Relaxed point defects in BaSiCuAgSe4 (I-4)

Each is one defect in a periodic cell, named by the atoms that it adds and removes. Nearby atoms may have rearranged, and its site needn't be the most stable one. Unless it was free, the lattice is the bulk crystal's, which may come from another functional.

Ba in place of one Se atom (Ag6Ba7Cu6Se23Si6, charge +1, atomic moments summing to 0.5 μB), loosely relaxed in r2SCAN:
48
Lattice="-6.8655 0 8.5085 -6.8655 0 -8.5085 -3.4328 -10.2983 -4.2543" pbc="T T T"
Se -8.963 -8.974 -9.801
Ag -10.272 -6.733 -8.742
Ba -6.813 -0.084 -8.441
Se -11.783 -9.24 -7.206
Se -8.814 -4.611 -7.148
Cu -6.748 -3.538 -6.438
Ba -10.024 -7.126 -5.548
Se -5.622 -5.54 -5.51
Se -12.586 -5.291 -5.482
Se -7.897 -1.547 -5.457
Si -6.965 -7.144 -4.467
Si -13.705 -6.824 -4.234
Ba -3.474 -3.46 -4.196
Si -6.774 -0.052 -4.186
Ba -10.263 -3.327 -4.118
Se -12.193 -8.044 -3.007
Se -8.234 -5.707 -3.027
Se -5.457 -8.125 -2.947
Cu -3.331 -7.129 -2.851
Se -15.149 -5.722 -2.854
Se -5.359 -1.063 -2.697
Cu -3.161 -0.29 -2.475
Cu -10.349 -0.061 -2.181
Cu -10.181 -6.868 -2.13
Ag -7.017 -3.406 -1.974
Ag -13.619 -3.503 -1.841
Se -9.08 -8.92 -1.265
Se -11.432 -4.885 -1.275
Se -4.764 -4.643 -1.319
Se -2.095 -2.121 -1.287
Se -9.126 -2.001 -1.225
Ba -13.582 -6.858 0.04
Ba -6.882 -6.863 -0.003
Si -3.415 -3.405 0.045
Si -10.301 -10.262 0.104
Si -10.256 -3.487 0.084
Ba -6.894 -0.287 0.227
Se -11.697 -9.056 1.448
Se -8.801 -4.63 1.378
Se -11.667 -2.276 1.367
Se -4.71 -2.194 1.481
Cu -6.869 -3.313 2.138
Ag -3.207 -0.054 2.214
Ag -10.246 -0.096 2.378
Ag -10.204 -6.823 2.796
Se -8.01 -8.284 2.975
Se -8.083 -1.43 3.096
Se -5.478 -1.211 5.654

Ba in place of one Se atom (Ag6Ba7Cu6Se23Si6, charge -1, atomic moments summing to 0.6 μB), loosely relaxed in r2SCAN:
48
Lattice="-6.8655 0 8.5085 -6.8655 0 -8.5085 -3.4328 -10.2983 -4.2543" pbc="T T T"
Se -8.961 -8.979 -9.603
Se -11.745 -9.13 -7.131
Se -8.754 -4.658 -7.143
Cu -13.847 -10.287 -6.529
Ba -8.753 -7.871 -6.448
Cu -6.785 -3.553 -6.278
Se -5.805 -5.762 -5.667
Se -7.921 -1.519 -5.523
Ag -11.003 -6.904 -4.479
Si -13.986 -6.884 -4.395
Ba -10.211 -3.505 -4.338
Ba -3.777 -3.497 -4.242
Si -6.889 -0.093 -4.135
Ag -7.252 -9.507 -3.891
Si -6.769 -6.894 -3.834
Cu -8.942 -7.429 -3.298
Se -12.865 -8.306 -2.996
Se -7.802 -5.204 -2.654
Se -5.157 -8.002 -2.642
Se -5.421 -1.082 -2.64
Ag -13.536 -3.478 -2.178
Cu -3.124 -6.933 -2.001
Cu -3.195 -0.239 -1.946
Se -11.33 -4.85 -1.622
Se -2.076 -2.274 -1.373
Se -9.175 -1.929 -1.357
Se -9.064 -8.986 -1.347
Se -4.496 -4.988 -1.156
Ag -6.649 -3.181 -1.207
Ba -13.464 -6.585 -0.413
Si -10.353 -3.432 -0.154
Si -10.422 -10.287 -0.075
Ba -6.927 -6.915 0.018
Ba -0.143 -0.005 -0.01
Si -3.355 -3.511 0.062
Ba -7.121 -0.004 0.25
Se -11.872 -2.34 1.148
Se -11.905 -9.082 1.234
Se -8.975 -4.578 1.254
Se -4.793 -2.222 1.304
Cu -6.917 -3.312 1.682
Ag -10.386 -6.867 2.155
Ag -10.462 -0.337 2.166
Se -8.287 -8.299 2.776
Se -5.917 -5.389 2.847
Se -8.199 -1.535 2.993
Se -8.393 -5.563 5.435
Se -5.542 -1.183 5.484

Ba in place of one Ag atom (Ag5Ba7Cu6Se24Si6, charge +1), loosely relaxed in r2SCAN:
48
Lattice="-6.8655 0 8.5085 -6.8655 0 -8.5085 -3.4328 -10.2983 -4.2543" pbc="T T T"
Se -9.088 -8.839 -9.702
Se -11.816 -9.206 -7.24
Se -8.758 -4.572 -7.226
Cu -6.746 -3.423 -6.474
Ba -10.342 -6.846 -5.826
Se -5.626 -5.501 -5.581
Se -7.986 -1.449 -5.612
Se -7.826 -8.566 -5.512
Ba -3.437 -10.276 -4.258
Si -6.783 -6.966 -4.277
Si -13.842 -6.766 -4.254
Ba -10.276 -3.231 -4.217
Si -6.85 -0.054 -4.24
Se -12.252 -8.007 -3.143
Se -8.331 -5.711 -3.127
Se -5.425 -1.251 -2.923
Se -5.432 -8.069 -2.83
Se -15.217 -5.727 -2.792
Cu -10.293 -6.863 -2.205
Cu -3.266 -0.179 -2.23
Cu -10.377 -0.059 -2.238
Ag -13.796 -10.165 -2.058
Cu -3.492 -6.86 -2.059
Ag -13.7 -3.5 -2.122
Ag -6.883 -3.49 -2.086
Se -9.093 -8.9 -1.417
Se -11.487 -4.846 -1.39
Se -2.157 -2.093 -1.345
Se -9.095 -2.036 -1.348
Se -4.691 -4.872 -1.2
Si -10.311 -10.244 -0.055
Ba -13.629 -6.87 -0.017
Ba -6.985 -6.89 -0.019
Si -10.316 -3.44 -0.042
Si -3.403 -3.432 0.01
Ba -6.855 -0.195 0.02
Se -11.678 -9.072 1.301
Se -8.913 -4.637 1.259
Se -11.673 -2.2 1.289
Se -4.79 -2.249 1.384
Cu -7.073 -3.219 2.053
Ag -3.37 -0.043 2.076
Ag -10.28 -6.865 2.22
Se -8.08 -8.24 2.919
Se -8.195 -1.304 2.92
Se -5.957 -5.098 3.079
Ba -10.279 -3.485 4.251
Se -5.523 -1.177 5.558

Ba in place of one Cu atom (Ag6Ba7Cu5Se24Si6, charge +1), loosely relaxed in r2SCAN:
48
Lattice="-6.8655 0 8.5085 -6.8655 0 -8.5085 -3.4328 -10.2983 -4.2543" pbc="T T T"
Se -8.637 -9.359 -9.876
Ba -10.243 -6.86 -9.57
Se -11.634 -9.039 -7.42
Se -8.951 -4.725 -7.39
Cu -13.694 -10.073 -6.497
Cu -6.987 -3.538 -6.443
Ag -10.281 -6.922 -6.001
Se -8.058 -8.281 -5.684
Se -12.476 -5.504 -5.672
Se -8.059 -1.487 -5.612
Se -5.664 -5.45 -5.55
Si -6.887 -6.898 -4.304
Si -13.7 -6.836 -4.286
Ba -10.31 -3.432 -4.281
Si -6.754 -0.141 -4.329
Ba -3.488 -3.376 -4.242
Se -5.542 -8.168 -2.99
Se -12.304 -8.105 -3.017
Se -8.318 -5.705 -3.002
Se -14.961 -5.496 -2.95
Se -5.533 -1.276 -2.834
Cu -10.354 -6.863 -2.211
Ag -13.629 -3.281 -2.238
Ag -7.331 -3.318 -2.22
Ag -6.895 -10.256 -2.118
Cu -3.491 -0.071 -2.135
Se -11.424 -4.814 -1.411
Se -9.189 -8.86 -1.34
Se -5.097 -4.379 -1.285
Se -2.236 -1.994 -1.321
Se -9.209 -1.822 -1.235
Si -10.294 -10.297 0.023
Ba -13.432 -6.896 -0.021
Ba -7.136 -6.838 -0.002
Si -10.318 -3.409 -0.017
Si -3.527 -3.305 -0.01
Ba -13.689 -0.064 -0.005
Ba -6.798 -0.03 0.009
Se -8.893 -4.565 1.337
Se -11.804 -2.355 1.299
Se -11.689 -9.155 1.405
Se -4.788 -2.153 1.475
Ag -9.974 -0.33 1.93
Cu -6.792 -3.483 2.089
Ag -10.325 -6.829 2.154
Se -8.122 -8.217 2.955
Se -7.973 -1.54 3.031
Se -5.35 -1.126 5.54

Cu in place of one Se atom (Ag6Ba6Cu7Se23Si6, charge +1), relaxed in r2SCAN:
48
Lattice="-6.8655 0 8.5085 -6.8655 0 -8.5085 -3.4328 -10.2983 -4.2543" pbc="T T T"
Se -9.142 -8.729 -9.887
Ba -6.885 -0.009 -8.477
Si -10.18 -10.074 -8.396
Se -8.914 -4.627 -7.187
Se -11.578 -8.942 -6.997
Ag -10.074 -6.872 -6.427
Cu -6.884 -3.423 -6.255
Cu -8.007 -8.762 -5.942
Se -5.773 -5.525 -5.64
Se -12.561 -5.4 -5.604
Se -7.91 -1.382 -5.294
Si -7.101 -7.128 -4.604
Si -13.804 -6.829 -4.352
Ba -10.315 -3.38 -4.293
Ba -3.635 -3.391 -4.253
Ba -10.403 -10.286 -4.09
Se -8.492 -5.879 -3.25
Se -5.59 -8.11 -3.104
Se -12.439 -8.04 -2.968
Se -5.223 -0.684 -2.629
Ag -13.841 -10.28 -2.273
Cu -3.605 -6.832 -2.312
Ag -13.639 -3.615 -2.26
Cu -2.919 -0.246 -2.323
Cu -10.355 -7.018 -2.211
Cu -10.498 -0.08 -1.956
Ag -7.244 -3.899 -1.898
Se -11.421 -4.864 -1.395
Se -4.778 -4.799 -1.374
Se -9.102 -8.937 -1.306
Se -2.067 -2.215 -1.333
Se -9.07 -1.975 -1.346
Ba -13.714 -6.748 -0.118
Si -10.342 -10.289 0.028
Ba -6.866 -6.989 -0.022
Si -10.292 -3.416 -0.045
Si -3.487 -3.45 -0.028
Se -8.813 -4.596 1.216
Se -11.654 -8.939 1.335
Se -11.729 -2.258 1.304
Se -4.813 -2.172 1.312
Ag -3.314 -0.057 1.954
Cu -6.895 -3.349 2.235
Ag -10.264 -6.644 2.251
Se -8.124 -8.285 2.864
Se -8.177 -1.405 3.016
Se -8.409 -5.652 5.443
Se -5.548 -1.254 5.594

Cu in place of one Se atom (Ag6Ba6Cu7Se23Si6, charge -3), relaxed in r2SCAN:
48
Lattice="-6.8655 0 8.5085 -6.8655 0 -8.5085 -3.4328 -10.2983 -4.2543" pbc="T T T"
Se -9.13 -8.864 -9.718
Ba -6.899 -6.851 -8.355
Se -11.87 -9.143 -7.251
Se -8.844 -4.685 -7.042
Cu -6.847 -3.37 -6.397
Ag -10.469 -7.288 -5.725
Se -5.409 -5.243 -5.666
Se -12.634 -5.516 -5.619
Se -8.102 -1.437 -5.582
Cu -8.19 -8.321 -5.218
Si -6.747 -6.772 -4.532
Ba -3.604 -10.262 -4.211
Si -13.798 -6.917 -4.246
Ba -10.34 -3.583 -4.238
Ba -3.399 -3.374 -4.175
Si -6.954 -0.023 -4.248
Cu -9.592 -7.44 -3.356
Ag -7.264 -9.852 -3.313
Se -5.289 -7.844 -2.997
Se -8.032 -5.51 -2.966
Se -12.435 -8.104 -2.88
Se -5.448 -1.139 -2.912
Ag -13.837 -10.246 -2.259
Ag -6.744 -3.339 -2.296
Cu -10.438 -0.022 -2.236
Cu -3.338 -6.797 -2.107
Ag -13.667 -3.469 -1.889
Se -9.204 -2.034 -1.452
Cu -3.539 -0.061 -1.538
Se -9.138 -8.897 -1.387
Se -11.531 -4.895 -1.312
Se -2.189 -2.167 -1.258
Se -4.578 -4.874 -1.186
Ba -6.905 -6.882 -0.12
Si -10.347 -3.421 -0.072
Si -10.387 -10.258 -0.029
Ba -6.995 -0.175 -0.015
Si -3.395 -3.507 0.154
Se -8.874 -4.596 1.225
Se -11.708 -2.139 1.247
Se -11.866 -9.175 1.379
Se -4.819 -2.285 1.446
Cu -6.891 -3.419 1.957
Ag -10.362 -6.98 2.159
Se -8.168 -8.303 2.924
Se -8.123 -1.414 2.918
Se -5.549 -1.212 5.521
Se -8.271 -5.635 5.579

Cu in place of one Se atom (Ag6Ba6Cu7Se23Si6, charge -2, atomic moments summing to 0.6 μB), relaxed in r2SCAN:
48
Lattice="-6.8655 0 8.5085 -6.8655 0 -8.5085 -3.4328 -10.2983 -4.2543" pbc="T T T"
Se -9.106 -8.859 -9.703
Ba -6.871 -6.834 -8.386
Se -11.853 -9.134 -7.26
Se -8.849 -4.672 -7.062
Cu -6.81 -3.392 -6.413
Ag -10.547 -7.281 -5.698
Se -5.412 -5.292 -5.671
Se -12.646 -5.471 -5.619
Se -8.036 -1.457 -5.559
Cu -8.267 -8.297 -5.213
Si -6.722 -6.826 -4.545
Ba -10.341 -3.545 -4.258
Ba -3.507 -10.285 -4.2
Si -13.796 -6.883 -4.242
Ba -3.423 -3.382 -4.173
Si -6.916 -0.023 -4.226
Ag -7.297 -9.892 -3.32
Cu -9.655 -7.471 -3.302
Se -5.338 -7.943 -2.994
Se -8.053 -5.571 -3.047
Se -12.394 -8.06 -2.888
Se -5.439 -1.127 -2.842
Cu -10.409 -0.026 -2.276
Ag -13.819 -10.209 -2.25
Ag -6.782 -3.376 -2.238
Cu -3.394 -6.842 -2.082
Ag -13.682 -3.455 -1.884
Cu -3.522 -0.024 -1.667
Se -9.187 -2.058 -1.483
Se -9.149 -8.914 -1.353
Se -11.538 -4.886 -1.33
Se -2.198 -2.119 -1.252
Se -4.604 -4.863 -1.219
Ba -6.912 -6.891 -0.116
Si -10.336 -3.432 -0.089
Si -10.395 -10.268 0
Ba -7.095 -0.193 0.007
Si -3.395 -3.499 0.124
Se -8.856 -4.588 1.212
Se -11.654 -2.151 1.271
Se -11.839 -9.138 1.401
Se -4.809 -2.232 1.401
Cu -6.897 -3.356 1.965
Ag -10.288 -6.949 2.161
Se -8.126 -8.302 2.932
Se -8.146 -1.412 2.957
Se -5.543 -1.207 5.538
Se -8.304 -5.65 5.595

Cu in place of one Se atom (Ag6Ba6Cu7Se23Si6, charge -4, atomic moments summing to 0.5 μB), relaxed in r2SCAN:
48
Lattice="-6.8655 0 8.5085 -6.8655 0 -8.5085 -3.4328 -10.2983 -4.2543" pbc="T T T"
Se -9.139 -8.899 -9.753
Ba -6.97 -6.894 -8.302
Se -11.897 -9.182 -7.238
Se -8.844 -4.652 -7.023
Cu -6.835 -3.359 -6.365
Ag -10.395 -7.223 -5.81
Se -12.633 -5.53 -5.621
Se -5.45 -5.25 -5.616
Se -8.131 -1.446 -5.576
Cu -8.128 -8.307 -5.42
Si -6.812 -6.807 -4.45
Si -13.807 -6.933 -4.255
Si -6.972 -0.028 -4.258
Ba -3.634 -10.266 -4.206
Ba -10.344 -3.594 -4.2
Ba -3.402 -3.38 -4.198
Cu -9.328 -7.452 -3.492
Ag -7.271 -9.766 -3.42
Se -5.255 -7.82 -2.962
Se -5.442 -1.151 -2.954
Se -12.463 -8.126 -2.891
Se -8.003 -5.423 -2.878
Ag -13.813 -10.278 -2.272
Ag -6.715 -3.281 -2.291
Cu -10.486 -0.061 -2.243
Cu -3.3 -6.776 -2.094
Ag -13.669 -3.499 -1.806
Cu -3.533 -0.053 -1.658
Se -9.136 -8.903 -1.443
Se -9.21 -2.021 -1.403
Se -11.531 -4.924 -1.256
Se -2.205 -2.171 -1.261
Se -4.57 -4.887 -1.152
Ba -6.928 -6.91 -0.12
Si -10.367 -10.242 -0.01
Si -10.345 -3.433 -0.042
Ba -6.967 -0.107 -0.03
Si -3.407 -3.493 0.173
Se -8.878 -4.605 1.263
Se -11.72 -2.144 1.256
Se -11.902 -9.198 1.398
Se -4.827 -2.268 1.46
Cu -6.899 -3.4 1.983
Ag -10.434 -7.006 2.204
Se -8.192 -8.3 2.904
Se -8.121 -1.403 2.929
Se -8.267 -5.618 5.551
Se -5.579 -1.266 5.551

Cu in place of one Ba atom (Ag6Ba5Cu7Se24Si6, charge -1), loosely relaxed in r2SCAN:
48
Lattice="-6.8655 0 8.5085 -6.8655 0 -8.5085 -3.4328 -10.2983 -4.2543" pbc="T T T"
Se -9.173 -8.919 -9.89
Ba -6.918 -6.88 -8.529
Se -8.949 -4.644 -7.254
Se -11.751 -9.084 -7.21
Cu -6.835 -10.268 -6.452
Ag -10.303 -6.876 -6.484
Cu -6.922 -3.38 -6.39
Cu -13.769 -10.259 -6.344
Se -12.661 -5.597 -5.662
Se -8.097 -8.28 -5.599
Se -5.707 -5.399 -5.612
Se -8.174 -1.487 -5.504
Si -6.859 -6.876 -4.285
Ba -10.436 -3.534 -4.316
Si -6.944 -0.044 -4.294
Si -13.842 -6.938 -4.226
Ba -3.457 -3.43 -4.229
Cu -15.541 -10.042 -3.513
Se -5.402 -8.127 -3.09
Se -8.294 -5.653 -2.97
Se -5.469 -1.17 -2.958
Se -12.303 -8.038 -2.944
Cu -3.492 -6.86 -2.218
Cu -10.326 -6.798 -2.177
Ag -6.886 -3.405 -2.162
Ag -13.494 -10.274 -1.877
Ag -13.709 -3.201 -1.945
Se -9.112 -8.886 -1.43
Se -4.695 -4.857 -1.355
Se -11.593 -4.81 -1.304
Se -9.121 -2.026 -1.349
Se -2.211 -1.93 -1.26
Ba -6.926 -6.913 -0.096
Si -3.462 -3.405 -0.088
Si -10.38 -3.371 -0.017
Ba -6.901 -0.012 -0.036
Se -11.725 -9.103 1.2
Se -8.999 -4.658 1.303
Se -4.905 -2.274 1.273
Se -11.818 -2.096 1.254
Cu -6.894 -3.551 2.011
Ag -3.372 -0.023 1.978
Ag -10.368 -6.96 2.157
Se -8.021 -1.517 2.949
Se -8.259 -8.51 3.205
Si -6.837 -0.005 4.199
Se -5.376 -1.174 5.45
Se -8.304 -5.66 5.612

Cu in place of one Ba atom (Ag6Ba5Cu7Se24Si6, charge -2, atomic moments summing to 0.6 μB), relaxed in r2SCAN:
48
Lattice="-6.8655 0 8.5085 -6.8655 0 -8.5085 -3.4328 -10.2983 -4.2543" pbc="T T T"
Se -9.334 -8.809 -9.836
Ba -6.903 -6.908 -8.522
Se -8.952 -4.643 -7.309
Se -11.834 -9.081 -7.189
Cu -6.949 -3.398 -6.484
Ag -10.28 -6.893 -6.416
Cu -13.783 -10.273 -6.328
Se -8.087 -8.302 -5.685
Se -12.654 -5.67 -5.662
Se -5.694 -5.406 -5.647
Se -8.208 -1.488 -5.534
Se -15.097 -8.601 -5.159
Si -6.869 -6.889 -4.365
Ba -10.437 -3.53 -4.36
Ba -10.367 -10.293 -4.282
Ba -3.455 -3.318 -4.268
Si -7.029 -0.029 -4.281
Si -13.824 -6.987 -4.164
Cu -15.333 -10.041 -3.209
Se -5.414 -8.128 -3.168
Se -8.316 -5.663 -3.043
Se -12.301 -8.07 -2.857
Se -5.622 -1.215 -2.915
Cu -3.436 -0.004 -2.691
Cu -10.33 -6.791 -2.299
Cu -3.574 -6.783 -2.31
Ag -6.986 -3.446 -2.198
Ag -13.698 -3.168 -1.882
Se -9.061 -8.903 -1.459
Se -4.716 -4.805 -1.427
Se -2.24 -1.898 -1.35
Se -11.572 -4.811 -1.317
Se -9.146 -2.046 -1.319
Ag -13.598 -10.189 -1.087
Ba -6.9 -6.888 -0.161
Si -3.45 -3.381 -0.148
Si -10.393 -3.382 0.019
Se -11.589 -9.064 1.239
Se -4.902 -2.276 1.22
Se -8.956 -4.664 1.303
Se -11.82 -2.128 1.299
Cu -6.819 -3.586 2.048
Ag -3.381 -0.01 2.035
Ag -10.195 -6.96 2.115
Se -7.933 -1.513 2.864
Si -6.783 -0.022 4.175
Se -5.336 -1.204 5.433
Se -8.306 -5.648 5.594

Cu in place of one Si atom (Ag6Ba6Cu7Se24Si5, charge -3), loosely relaxed in r2SCAN:
48
Lattice="-6.8655 0 8.5085 -6.8655 0 -8.5085 -3.4328 -10.2983 -4.2543" pbc="T T T"
Se -8.974 -8.868 -9.813
Ba -6.868 -0.019 -8.223
Se -11.801 -9.04 -7.153
Se -8.937 -4.805 -7.2
Ag -10.333 -6.985 -6.69
Cu -13.788 -10.102 -6.371
Cu -7.019 -3.436 -6.325
Se -7.96 -8.33 -5.572
Se -12.585 -5.351 -5.626
Se -8.2 -1.495 -5.598
Se -5.664 -5.409 -5.52
Si -13.722 -6.769 -4.273
Ba -10.277 -3.441 -4.324
Si -6.826 -6.894 -4.232
Ba -3.427 -3.384 -4.193
Cu -6.884 -0.046 -4.234
Se -12.235 -8.014 -3.066
Se -5.435 -8.034 -2.852
Se -8.25 -5.651 -2.926
Se -15.021 -5.53 -2.892
Se -5.381 -1.322 -2.898
Cu -10.283 -6.817 -2.252
Ag -6.841 -3.398 -2.266
Ag -13.598 -3.327 -2.135
Cu -3.446 -0.172 -2.062
Ag -13.746 -10.25 -2.028
Cu -3.231 -6.895 -1.995
Se -9.094 -8.87 -1.38
Se -4.591 -4.951 -1.353
Se -9.202 -1.991 -1.366
Se -11.51 -4.871 -1.301
Se -2.109 -2.086 -1.192
Ba -6.87 -0.015 -0.281
Si -10.295 -10.269 -0.04
Ba -13.716 -6.951 -0.035
Si -3.435 -3.526 -0.016
Si -10.329 -3.419 -0.01
Ba -6.853 -6.904 0.057
Se -4.9 -2.288 1.22
Se -8.905 -4.636 1.277
Se -11.7 -9.16 1.36
Se -11.73 -2.306 1.388
Cu -6.945 -3.386 2.02
Ag -3.438 -0.064 2.187
Ag -10.406 -6.859 2.311
Se -8.083 -1.362 2.87
Se -8.218 -8.18 3.057
Se -5.395 -1.143 5.504

Cu in place of one Si atom (Ag6Ba6Cu7Se24Si5, charge -2, atomic moments summing to 0.8 μB), loosely relaxed in r2SCAN:
48
Lattice="-6.8655 0 8.5085 -6.8655 0 -8.5085 -3.4328 -10.2983 -4.2543" pbc="T T T"
Se -8.986 -8.819 -9.77
Ba -6.868 -0.019 -8.28
Se -11.825 -9.047 -7.233
Se -8.941 -4.784 -7.199
Ag -10.334 -6.996 -6.687
Cu -13.78 -10.131 -6.384
Cu -6.999 -3.46 -6.346
Se -7.974 -8.324 -5.573
Se -12.589 -5.387 -5.621
Se -5.653 -5.427 -5.526
Se -8.186 -1.537 -5.546
Si -13.722 -6.798 -4.261
Ba -10.319 -3.475 -4.294
Cu -6.87 -0.042 -4.263
Si -6.824 -6.897 -4.229
Se -12.238 -8.035 -3.051
Se -5.345 -1.31 -2.969
Se -5.426 -8.039 -2.851
Se -15.035 -5.562 -2.88
Se -8.244 -5.647 -2.934
Ag -6.844 -3.371 -2.29
Cu -10.285 -6.815 -2.241
Ag -13.634 -3.335 -2.104
Cu -3.436 -0.139 -2.085
Ag -13.758 -10.245 -1.997
Cu -3.248 -6.858 -1.998
Se -9.096 -8.873 -1.378
Se -4.612 -4.913 -1.354
Se -9.183 -1.984 -1.352
Se -11.512 -4.859 -1.309
Se -2.142 -2.059 -1.196
Ba -6.874 -0.018 -0.223
Si -10.293 -10.276 -0.04
Ba -13.687 -6.916 -0.011
Ba -6.887 -6.87 0.031
Si -3.449 -3.505 -0.006
Si -10.332 -3.411 -0.009
Se -4.901 -2.274 1.242
Se -8.912 -4.631 1.28
Se -11.686 -9.147 1.358
Se -11.731 -2.289 1.386
Cu -6.937 -3.403 2.048
Ag -3.423 -0.062 2.239
Ag -10.372 -6.87 2.252
Se -8.082 -1.364 2.868
Se -8.187 -8.221 3.052
Ba -10.254 -3.425 4.29
Se -5.408 -1.158 5.512

Si in place of one Se atom (Ag6Ba6Cu6Se23Si7, charge -2), loosely relaxed in r2SCAN:
48
Lattice="-6.8655 0 8.5085 -6.8655 0 -8.5085 -3.4328 -10.2983 -4.2543" pbc="T T T"
Se -9.061 -8.931 -9.766
Ba -6.896 -0.018 -8.465
Ba -6.923 -6.924 -8.35
Se -11.768 -9.171 -7.228
Se -8.832 -4.609 -7.143
Cu -13.785 -10.293 -6.478
Cu -6.821 -3.385 -6.392
Cu -7.102 -10.285 -6.076
Ag -10.262 -7.167 -5.603
Se -12.469 -5.517 -5.622
Se -8.084 -1.441 -5.629
Si -8.102 -8.317 -5.482
Se -5.592 -5.351 -5.531
Si -13.729 -6.864 -4.274
Si -6.829 -6.884 -4.276
Ba -10.254 -3.465 -4.272
Si -6.908 -0.078 -4.273
Ba -3.414 -3.427 -4.214
Ag -7.415 -9.775 -3.446
Se -12.354 -8.062 -2.916
Se -5.274 -7.949 -2.919
Se -15.076 -5.62 -2.922
Se -5.485 -1.282 -2.945
Se -8.156 -5.597 -2.845
Cu -10.236 -6.849 -2.327
Ag -6.802 -3.441 -2.198
Cu -3.303 -6.807 -2.13
Ag -13.658 -3.403 -2.033
Se -9.157 -2.067 -1.406
Se -9.115 -8.847 -1.348
Se -11.509 -4.934 -1.264
Se -2.228 -2.012 -1.318
Se -4.574 -4.868 -1.22
Si -10.299 -10.248 -0.011
Ba -6.83 -6.935 -0.049
Si -10.28 -3.469 -0.027
Ba -7.043 -0.105 -0.016
Si -3.383 -3.426 0.058
Se -8.817 -4.633 1.294
Se -11.654 -2.233 1.301
Se -11.709 -9.161 1.397
Se -4.784 -2.198 1.384
Cu -6.807 -3.39 1.97
Ag -10.368 -6.896 2.179
Ag -10.298 -0.013 2.229
Se -8.1 -8.28 2.942
Se -8.089 -1.419 2.979
Se -5.445 -1.216 5.51

Si in place of one Se atom (Ag6Ba6Cu6Se23Si7, charge -1, atomic moments summing to 0.5 μB), loosely relaxed in r2SCAN:
48
Lattice="-6.8655 0 8.5085 -6.8655 0 -8.5085 -3.4328 -10.2983 -4.2543" pbc="T T T"
Se -9.054 -8.914 -9.758
Ba -6.888 -0.012 -8.457
Ba -6.919 -6.868 -8.434
Se -11.77 -9.169 -7.217
Se -8.853 -4.632 -7.135
Cu -6.837 -3.409 -6.43
Cu -6.988 -10.267 -5.986
Ag -10.23 -7.193 -5.702
Se -12.455 -5.522 -5.644
Se -5.59 -5.396 -5.593
Se -8.041 -1.448 -5.607
Si -8.094 -8.348 -5.325
Si -13.723 -6.859 -4.299
Ba -10.281 -3.441 -4.284
Si -6.889 -0.063 -4.254
Si -6.769 -6.827 -4.242
Ba -3.445 -3.43 -4.22
Ag -7.389 -9.856 -3.331
Se -15.087 -5.617 -2.957
Se -12.342 -8.056 -2.941
Se -5.282 -7.955 -2.887
Se -8.161 -5.585 -2.873
Se -5.445 -1.214 -2.903
Cu -10.237 -6.838 -2.38
Cu -10.352 -0.007 -2.22
Cu -3.296 -6.807 -2.111
Ag -13.651 -3.428 -2.078
Ag -6.788 -3.398 -2.128
Se -9.155 -2.072 -1.416
Se -9.171 -8.847 -1.341
Se -11.5 -4.92 -1.304
Se -2.203 -2.037 -1.306
Se -4.588 -4.866 -1.224
Si -10.363 -10.263 -0.001
Ba -6.844 -6.933 -0.039
Si -10.285 -3.472 -0.036
Ba -7.067 -0.13 -0.027
Si -3.39 -3.433 0.057
Se -8.826 -4.639 1.284
Se -11.674 -2.245 1.284
Se -11.789 -9.123 1.39
Se -4.797 -2.206 1.378
Cu -6.816 -3.414 1.947
Ag -10.316 -6.899 2.182
Ag -10.313 -0.009 2.216
Se -8.103 -8.282 2.938
Se -8.108 -1.426 2.961
Se -5.485 -1.189 5.534

Si in place of one Ag atom (Ag5Ba6Cu6Se24Si7, charge +1), loosely relaxed in r2SCAN:
48
Lattice="-6.8655 0 8.5085 -6.8655 0 -8.5085 -3.4328 -10.2983 -4.2543" pbc="T T T"
Se -9.069 -8.861 -9.803
Ba -6.884 -0.03 -8.497
Si -10.255 -10.26 -8.449
Ba -6.926 -6.847 -8.407
Se -11.631 -9.035 -7.068
Se -8.95 -4.695 -7.055
Cu -13.692 -10.284 -6.495
Cu -6.989 -3.407 -6.436
Se -12.64 -5.387 -5.666
Se -5.669 -5.479 -5.571
Se -8.02 -8.415 -5.532
Se -8.091 -1.35 -5.484
Si -10.649 -7.013 -5.2
Si -13.837 -6.809 -4.351
Si -6.824 -6.949 -4.279
Ba -3.428 -3.538 -4.222
Ba -10.317 -3.389 -4.232
Se -12.203 -8.04 -3.271
Se -8.214 -5.652 -2.977
Se -5.397 -1.237 -2.952
Se -5.414 -8.082 -2.902
Se -15.101 -5.695 -2.86
Cu -10.312 -6.699 -2.675
Cu -3.444 -6.809 -2.262
Cu -3.34 -0.086 -2.164
Ag -6.903 -10.292 -1.966
Ag -13.651 -3.351 -1.977
Ag -6.84 -3.399 -2.007
Se -9.158 -8.862 -1.431
Se -11.544 -4.905 -1.348
Se -4.666 -4.875 -1.261
Se -2.205 -2.103 -1.28
Se -9.139 -2.042 -1.338
Si -10.323 -10.244 -0.051
Ba -6.899 -6.939 -0.026
Si -10.344 -3.478 -0.034
Ba -6.825 -0.214 -0.003
Si -3.43 -3.493 0.067
Se -11.726 -9.086 1.31
Se -8.893 -4.664 1.261
Se -11.791 -2.324 1.305
Se -4.83 -2.255 1.387
Cu -6.996 -3.28 1.88
Ag -10.335 -6.885 2.302
Ag -10.516 -0.245 2.579
Se -8.117 -8.298 2.91
Se -8.163 -1.363 2.929
Se -5.446 -1.144 5.508
